Relaxed structures: Al0.1875Ga0.8125N/Al0.6875Ga0.3125N on Al0.1875Ga0.8125N(0001)

Each layer is strained to the substrate's lattice, and an alloy is one quasirandom cell.

Bulk Al0.6875Ga0.3125N, strained in its (0001) plane (11 Al, 5 Ga and 16 N atoms), relaxed in r2SCAN+rVV10:
32
Lattice="6.334 0 0 -3.167 5.4854 0 0 0 10.0192" pbc="T T T"
N 3.207 3.638 0.624
N 1.583 0.911 0.701
N 4.752 0.954 0.685
N -0.037 3.637 0.68
Al 3.164 1.836 1.242
Ga 1.59 4.565 1.245
Al 0.004 1.829 1.254
Al -1.588 4.569 1.253
N 3.131 1.854 3.141
N 0.035 1.85 3.152
N 1.586 4.53 3.199
N -1.587 4.57 3.163
Al 1.585 0.914 3.736
Al -0.006 3.656 3.747
Ga 4.747 0.92 3.751
Al 3.172 3.654 3.75
N 1.587 0.913 5.64
N -0.002 3.658 5.648
N 3.169 3.655 5.646
N 4.747 0.915 5.706
Al 0.007 1.83 6.215
Al 3.16 1.833 6.23
Al -1.586 4.571 6.216
Al 1.586 4.563 6.227
N 0.006 1.828 8.102
N 3.161 1.869 8.125
N 1.618 4.548 8.13
N -1.619 4.554 8.114
Ga 4.75 0.917 8.737
Ga -0.005 3.657 8.739
Al 3.171 3.656 8.739
Ga 1.584 0.911 8.75

A superlattice of the two layers (23 Al, 25 Ga and 48 N atoms), relaxed in r2SCAN:
96
Lattice="6.334 0 0 -3.167 5.4854 0 0 0 30.4683" pbc="T T T"
N -0.003 3.618 0.644
N 3.171 3.614 0.64
N 1.587 0.954 0.657
N 4.748 0.955 0.722
Al 0.007 1.83 1.267
Al 3.16 1.833 1.279
Ga -1.586 4.571 1.273
Ga 1.586 4.561 1.278
N 0.004 1.83 3.162
N 3.163 1.871 3.182
N 1.618 4.548 3.237
N -1.618 4.551 3.235
Ga 1.584 0.92 3.828
Ga 4.75 0.921 3.818
Ga 0 3.651 3.838
Al 3.167 3.65 3.833
N 3.168 3.654 5.737
N 1.583 0.916 5.787
N 4.751 0.917 5.78
N 0 3.654 5.796
Ga -0.001 1.826 6.427
Ga 3.168 1.833 6.414
Ga -1.59 4.569 6.416
Ga 1.59 4.57 6.412
N -0.001 1.826 8.385
N 3.168 1.828 8.374
N -1.586 4.573 8.382
N 1.586 4.574 8.379
Ga 1.586 0.917 9.025
Ga 4.748 0.916 9.027
Ga 0.001 3.657 9.015
Ga 3.166 3.654 9.017
N 1.586 0.954 10.996
N 4.748 0.953 11
N 0.001 3.619 10.978
N 3.166 3.615 10.973
Al 0.001 1.825 11.576
Al 3.166 1.828 11.588
Ga -1.586 4.571 11.588
Ga 1.586 4.57 11.595
N 0.002 1.826 13.47
N 3.165 1.868 13.492
N -1.619 4.553 13.545
N 1.618 4.551 13.558
Ga 1.584 0.919 14.144
Ga 4.75 0.924 14.14
Ga -0.004 3.649 14.145
Al 3.171 3.648 14.143
N 3.206 3.632 16.043
N 1.583 0.914 16.116
N 4.752 0.957 16.104
N -0.037 3.632 16.101
Al 0.004 1.828 16.685
Al 3.163 1.834 16.673
Al -1.589 4.568 16.675
Ga 1.59 4.564 16.67
N 0.035 1.849 18.578
N 3.131 1.852 18.568
N 1.585 4.53 18.622
N -1.587 4.569 18.583
Al 1.585 0.912 19.169
Ga 4.747 0.919 19.186
Al -0.007 3.656 19.179
Al 3.173 3.654 19.181
N 1.586 0.913 21.07
N 4.747 0.915 21.139
N -0.002 3.659 21.079
N 3.169 3.655 21.075
Al 0.007 1.831 21.655
Al 3.16 1.834 21.669
Al -1.586 4.571 21.655
Al 1.586 4.563 21.667
N 0.006 1.829 23.54
N 3.161 1.87 23.562
N 1.618 4.548 23.567
N -1.619 4.554 23.55
Ga 1.584 0.912 24.196
Ga 4.75 0.918 24.183
Ga -0.005 3.658 24.187
Al 3.172 3.657 24.183
N 4.752 0.956 26.147
N -0.038 3.639 26.146
N 3.207 3.639 26.087
N 1.583 0.912 26.163
Al 0.004 1.829 26.725
Al 3.164 1.836 26.712
Al -1.589 4.571 26.725
Ga 1.59 4.568 26.719
N 0.035 1.848 28.617
N 3.131 1.852 28.606
N -1.586 4.574 28.634
N 1.586 4.534 28.672
Al 1.585 0.918 29.216
Ga 4.748 0.925 29.234
Al -0.007 3.654 29.219
Al 3.173 3.652 29.221

A superlattice of the two layers (22 Al, 26 Ga and 48 N atoms), relaxed in r2SCAN:
96
Lattice="6.334 0 0 -3.167 5.4854 0 0 0 30.4683" pbc="T T T"
N 0.004 1.831 0.606
N 3.164 1.871 0.626
N 1.618 4.548 0.622
N -1.619 4.552 0.619
Ga 4.75 0.913 1.243
Al 3.167 3.658 1.245
Ga 1.584 0.912 1.251
Ga 0 3.66 1.251
N 3.168 3.659 3.15
N 1.583 0.914 3.205
N 4.751 0.914 3.2
N 0 3.659 3.208
Ga -0.001 1.828 3.837
Ga 3.168 1.836 3.825
Ga -1.59 4.569 3.834
Ga 1.59 4.57 3.831
N 0 1.827 5.795
N 3.167 1.829 5.784
N -1.586 4.573 5.797
N 1.586 4.574 5.795
Ga 1.586 0.918 6.436
Ga 4.748 0.918 6.436
Ga 0 3.656 6.428
Ga 3.166 3.654 6.43
N 1.586 0.954 8.409
N 4.748 0.954 8.409
N 0 3.619 8.389
N 3.166 3.615 8.384
Al 0 1.826 8.988
Al 3.167 1.829 8.999
Ga -1.586 4.57 8.999
Ga 1.586 4.571 9.001
N -0.001 1.827 10.882
N 3.167 1.869 10.902
N -1.619 4.551 10.956
N 1.618 4.551 10.96
Ga 1.584 0.919 11.544
Ga 4.749 0.921 11.549
Al 3.168 3.65 11.549
Ga -0.002 3.651 11.553
N 3.17 3.654 13.449
N 1.583 0.914 13.501
N 4.751 0.916 13.511
N -0.002 3.654 13.508
Ga 0.003 1.829 14.146
Ga 3.164 1.836 14.134
Ga -1.59 4.567 14.136
Ga 1.591 4.563 14.126
N 0.035 1.848 16.106
N 3.131 1.85 16.095
N 1.586 4.528 16.091
N -1.586 4.57 16.113
Al 1.585 0.911 16.682
Ga 4.748 0.911 16.686
Al -0.001 3.659 16.681
Al 3.167 3.657 16.682
N 1.586 0.913 18.579
N 4.747 0.912 18.64
N 0.001 3.66 18.581
N 3.166 3.657 18.576
Al 0.006 1.831 19.157
Al 3.16 1.834 19.169
Al -1.587 4.57 19.157
Al 1.586 4.563 19.173
N 0.005 1.829 21.041
N 3.162 1.869 21.062
N 1.618 4.548 21.071
N -1.62 4.553 21.051
Ga 1.584 0.911 21.695
Ga 4.75 0.918 21.685
Ga -0.006 3.657 21.687
Al 3.172 3.656 21.683
N 4.752 0.955 23.648
N -0.037 3.637 23.642
N 3.207 3.637 23.585
N 1.583 0.912 23.662
Al 0.004 1.83 24.224
Al 3.164 1.836 24.211
Al -1.588 4.569 24.221
Ga 1.591 4.565 24.214
N 0.036 1.85 26.116
N 3.131 1.854 26.106
N -1.586 4.57 26.125
N 1.586 4.53 26.163
Al 1.585 0.914 26.709
Ga 4.748 0.921 26.721
Al -0.006 3.657 26.718
Al 3.173 3.655 26.719
N 1.586 0.913 28.608
N -0.003 3.659 28.614
N 3.17 3.655 28.61
N 4.748 0.916 28.671
Al 0.006 1.832 29.192
Al 3.161 1.835 29.203
Al -1.586 4.57 29.192
Al 1.586 4.563 29.196
